Relaxed point defects in Zr3YN5 (Cm)

Each is one defect in a periodic cell, named by the atoms that it adds and removes. Nearby atoms may have rearranged, and its site needn't be the most stable one. Unless it was free, the lattice is the bulk crystal's, which may come from another functional.

One interstitial He atom (HeN10Y2Zr6), relaxed in r2SCAN with the lattice free:
19
Lattice="-5.5834 1.6396 -0.0964 0.0004 -6.557 -0.0002 1.1179 -1.6391 6.9106" pbc="T T T"
N -2.304 -4.84 0.563
N -2.305 -1.553 0.56
Zr -3.587 -3.193 1.027
Zr -3.588 0.078 1.021
N -4.912 -1.562 1.913
N -4.89 -4.831 1.964
Y -0.972 -4.835 2.394
Y -0.968 -1.559 2.391
N -2.588 -3.193 3.261
N -2.592 0.078 3.264
Zr -4.043 -4.838 4.005
Zr -4.031 -1.557 4.009
N 0.063 -4.833 4.602
N 0.053 -1.563 4.562
Zr -1.446 -6.471 5.386
Zr -1.443 -3.2 5.38
N -2.761 -4.837 5.786
N -2.774 -1.556 5.782
He 0.842 -1.542 6.779
